Relaxed surfaces of YbRhNiAs2 (P4/nmm)

Miller indices refer to the conventional cell with roughly a = 4.2 Å, c = 9.6 Å. A slab's termination, or an adsorbate's site, needn't be the most stable one. Unless it was free, the lattice is the bulk crystal's, which may come from another functional.

A (112) slab (20 As, 10 Ni, 10 Rh and 10 Yb atoms), relaxed in r2SCAN:
50
Lattice="5.8474 0 0 0 11.2748 0 0 0 26.5662" pbc="T T F"
As 0 10.203 7.842
As 1.569 2.751 7.88
As 4.278 2.751 7.88
Ni 0 4.401 7.961
Yb 2.924 11.23 8.325
Yb 2.924 5.504 8.356
Rh 1.409 8.378 8.557
Rh 4.438 8.378 8.557
Ni 0 1.095 8.743
As 0 6.431 8.887
Ni 2.924 2.859 9.885
As 2.924 8.718 10.35
As 1.448 1.183 10.642
As 4.4 1.183 10.642
Yb 0 3.829 10.68
Rh 1.471 6.738 10.9
Rh 4.377 6.738 10.9
Yb 0 9.722 10.874
As 2.924 4.737 11.291
Ni 2.924 10.755 11.412
Ni 0 1.291 12.521
As 0 7.174 12.847
Yb 2.924 2.267 13.135
Rh 1.475 5.21 13.283
Rh 4.372 5.21 13.283
As 1.466 10.847 13.283
As 4.382 10.847 13.283
Yb 2.924 8.152 13.431
As 0 3.246 13.719
Ni 0 9.128 14.045
Ni 2.924 10.939 15.154
As 2.924 5.682 15.275
Yb 0 0.697 15.692
Rh 1.471 3.681 15.667
Rh 4.377 3.681 15.667
Yb 0 6.59 15.886
As 1.448 9.236 15.924
As 4.4 9.236 15.924
As 2.924 1.701 16.216
Ni 2.924 7.56 16.681
As 0 3.989 17.679
Ni 0 9.324 17.824
Rh 1.409 2.041 18.01
Rh 4.438 2.041 18.01
Yb 2.924 4.915 18.21
Yb 2.924 10.464 18.241
Ni 0 6.018 18.605
As 0 0.217 18.724
As 1.569 7.669 18.686
As 4.278 7.669 18.686

A (101) slab (12 As, 6 Ni, 6 Rh and 6 Yb atoms), relaxed in r2SCAN:
30
Lattice="4.1347 0 0 0 10.4893 0 0 0 26.5601" pbc="T T F"
Yb 1.034 2.045 7.903
As 3.101 4.174 8.187
Ni 1.034 5.042 8.92
Rh 1.034 9.435 8.916
As 3.101 0.118 9.045
Ni 3.101 2.34 9.91
As 1.034 7.195 9.867
As 1.034 3.33 10.454
Rh 3.101 8.412 10.504
Yb 3.101 5.347 11.226
Yb 1.034 0.321 11.413
As 3.101 2.423 12.31
Rh 1.034 7.604 12.335
Ni 1.034 3.445 12.805
As 3.101 8.903 12.881
As 1.034 5.556 13.68
Ni 3.101 0.525 13.755
Rh 3.101 6.856 14.225
As 1.034 1.547 14.25
Yb 3.101 3.649 15.147
Yb 1.034 9.112 15.334
As 3.101 0.64 16.106
Rh 1.034 6.047 16.056
Ni 1.034 1.63 16.65
As 3.101 7.264 16.693
As 1.034 3.852 17.516
Rh 3.101 5.024 17.644
Ni 3.101 9.417 17.64
As 1.034 10.286 18.373
Yb 3.101 1.925 18.657

A (100) slab (12 As, 6 Ni, 6 Rh and 6 Yb atoms), relaxed in r2SCAN:
30
Lattice="4.1347 0 0 0 9.64 0 0 0 25.5768" pbc="T T F"
As 3.101 4.901 7.252
As 1.034 1.316 7.597
Ni 1.034 3.757 7.596
Yb 1.034 7.155 7.703
Rh 3.101 0.132 7.938
Ni 3.101 5.899 9.516
Yb 3.101 2.567 9.573
As 1.034 4.813 9.612
As 3.101 8.224 9.758
Rh 1.034 9.619 9.799
Ni 1.034 3.722 11.733
As 3.101 4.856 11.7
As 1.034 1.427 11.76
Yb 1.034 7.08 11.789
Rh 3.101 9.625 11.796
Rh 1.034 0.015 13.781
Yb 3.101 2.56 13.788
Ni 3.101 5.918 13.844
As 3.101 8.213 13.817
As 1.034 4.784 13.877
Rh 3.101 0.021 15.777
As 1.034 1.416 15.819
As 3.101 4.827 15.965
Yb 1.034 7.073 16.003
Ni 1.034 3.741 16.06
Rh 1.034 9.508 17.639
Yb 3.101 2.485 17.874
Ni 3.101 5.883 17.981
As 3.101 8.324 17.979
As 1.034 4.739 18.325

A (103) slab (20 As, 10 Ni, 10 Rh and 10 Yb atoms), relaxed in r2SCAN:
50
Lattice="4.1347 0 0 0 15.7096 0 0 0 26.6574" pbc="T T F"
As 3.101 2.591 7.428
Ni 3.101 0.29 7.89
As 1.034 7.467 7.969
Rh 1.034 9.875 8.054
Yb 3.101 5.285 8.388
Yb 1.034 13.149 8.445
Ni 1.034 2.996 8.46
As 1.034 0.66 8.658
As 3.101 10.855 8.683
Rh 3.101 8.244 9.042
As 3.101 14.683 9.916
Rh 1.034 6.686 10.324
As 1.034 4.226 10.381
Ni 3.101 12.336 10.484
Yb 3.101 1.982 10.631
Ni 1.034 15.394 10.833
Yb 1.034 9.942 10.917
As 3.101 7.557 11.385
As 1.034 13.058 11.388
Rh 3.101 5.093 11.572
As 3.101 11.321 12.647
As 1.034 0.997 12.726
Rh 1.034 3.474 12.754
Ni 3.101 8.992 13.141
Yb 3.101 14.406 13.083
Ni 1.034 12.019 13.517
Yb 1.034 6.605 13.574
Rh 3.101 1.828 13.903
As 3.101 4.305 13.931
As 1.034 9.69 14.01
Rh 1.034 0.208 15.085
As 3.101 7.953 15.269
As 1.034 13.454 15.273
Yb 3.101 11.069 15.741
Ni 3.101 5.617 15.825
Yb 1.034 3.319 16.026
Ni 1.034 8.676 16.173
As 3.101 1.075 16.277
Rh 3.101 14.325 16.334
As 1.034 6.328 16.742
Rh 1.034 12.767 17.615
As 3.101 4.641 17.999
As 1.034 10.156 17.974
Ni 3.101 2.305 18.198
Yb 3.101 7.862 18.213
Yb 1.034 0.017 18.269
Rh 3.101 11.136 18.604
As 3.101 13.544 18.688
Ni 1.034 5.012 18.768
As 1.034 2.71 19.229
